Relaxed structures: Im-3m Ta(110) on F-43m InP(110)

6 cells of Ta(110) on 2 of InP(110), with [1-1-1] along [001]; the film is strained by +3.2% and +3.2% in the plane and −3.4% along its normal. The learned potential PET-MAD placed the film on the substrate, for up to three pairs of terminations. DFT then relaxed up to 6 Å on each side of the interface, with the rest of the substrate held and the rest of the film rigid, and the same atoms of each slab alone.

The interface (In22P22Ta30), relaxed in r2SCAN+rVV10:
74
Lattice="0 5.886 0 -8.3241 0 0 0 0 46.08" pbc="T T F"
P -6.245 4.235 6.958
P -2.083 4.235 6.958
In -4.165 5.468 7.619
In -0.003 5.468 7.619
In -6.24 2.93 9.178
In -2.079 2.93 9.178
P -8.322 1.466 9.278
P -4.16 1.466 9.278
P -6.242 4.383 11.312
P -2.08 4.383 11.312
In -8.322 5.865 11.372
In -4.16 5.865 11.372
P -4.162 1.472 13.418
P 0 1.472 13.418
In -6.243 2.943 13.418
In -2.081 2.943 13.418
In -4.162 0 15.499
In 0 0 15.499
P -6.243 4.415 15.499
P -2.081 4.415 15.499
P -4.162 1.472 17.58
P 0 1.472 17.58
In -6.243 2.943 17.58
In -2.081 2.943 17.58
In -4.162 0 19.661
In 0 0 19.661
P -6.243 4.415 19.661
P -2.081 4.415 19.661
P -4.162 1.472 21.742
P 0 1.472 21.742
In -6.243 2.943 21.742
In -2.081 2.943 21.742
In -0.009 5.832 23.749
In -4.135 5.845 23.79
P -6.239 4.398 23.879
P -2.061 4.363 23.866
P -4.103 1.621 25.711
P -0.022 1.293 25.858
In -6.342 2.865 25.962
In -1.959 2.983 26.058
In -4.128 0.385 27.846
In -7.348 0.043 27.878
P -1.908 4.008 28.441
P -6.908 2.792 28.614
Ta -5.679 0.874 30.189
Ta -0.246 1.702 30.211
Ta -2.946 2.608 30.215
Ta -0.142 4.633 30.163
Ta -2.89 5.613 30.242
Ta -5.563 3.817 30.334
Ta -7.079 2.698 32.437
Ta -1.499 3.674 32.424
Ta -7.062 5.646 32.412
Ta -1.503 0.737 32.467
Ta -4.289 1.737 32.464
Ta -4.249 4.668 32.507
Ta -5.662 0.732 34.698
Ta -0.113 1.713 34.698
Ta -2.887 2.694 34.698
Ta -5.662 3.675 34.698
Ta -0.113 4.656 34.698
Ta -2.887 5.637 34.698
Ta -1.5 0.733 36.995
Ta -4.275 1.714 36.995
Ta -7.05 2.695 36.995
Ta -1.5 3.676 36.995
Ta -4.275 4.657 36.995
Ta -7.05 5.638 36.995
Ta -5.663 0.73 39.111
Ta -0.113 1.711 39.111
Ta -2.888 2.692 39.111
Ta -5.663 3.673 39.111
Ta -0.113 4.654 39.111
Ta -2.888 5.635 39.111

The strained slab of Im-3m Ta(110) alone (Ta30), relaxed in r2SCAN+rVV10:
30
Lattice="0 5.886 0 -8.3241 0 0 0 0 22.4" pbc="T T F"
Ta -5.647 0.68 6.819
Ta -0.097 1.661 6.819
Ta -2.872 2.642 6.819
Ta -5.647 3.623 6.819
Ta -0.097 4.604 6.819
Ta -2.872 5.585 6.819
Ta -1.484 0.679 8.951
Ta -4.259 1.661 8.951
Ta -7.034 2.642 8.951
Ta -1.484 3.623 8.951
Ta -4.259 4.604 8.951
Ta -7.034 5.585 8.951
Ta -5.646 0.679 11.197
Ta -0.096 1.66 11.197
Ta -2.871 2.641 11.197
Ta -5.646 3.622 11.197
Ta -0.096 4.603 11.197
Ta -2.871 5.584 11.197
Ta -1.484 0.68 13.493
Ta -4.259 1.661 13.493
Ta -7.033 2.642 13.493
Ta -1.484 3.623 13.493
Ta -4.259 4.604 13.493
Ta -7.033 5.585 13.493
Ta -5.647 0.677 15.609
Ta -0.097 1.658 15.609
Ta -2.872 2.639 15.609
Ta -5.647 3.62 15.609
Ta -0.097 4.601 15.609
Ta -2.872 5.582 15.609
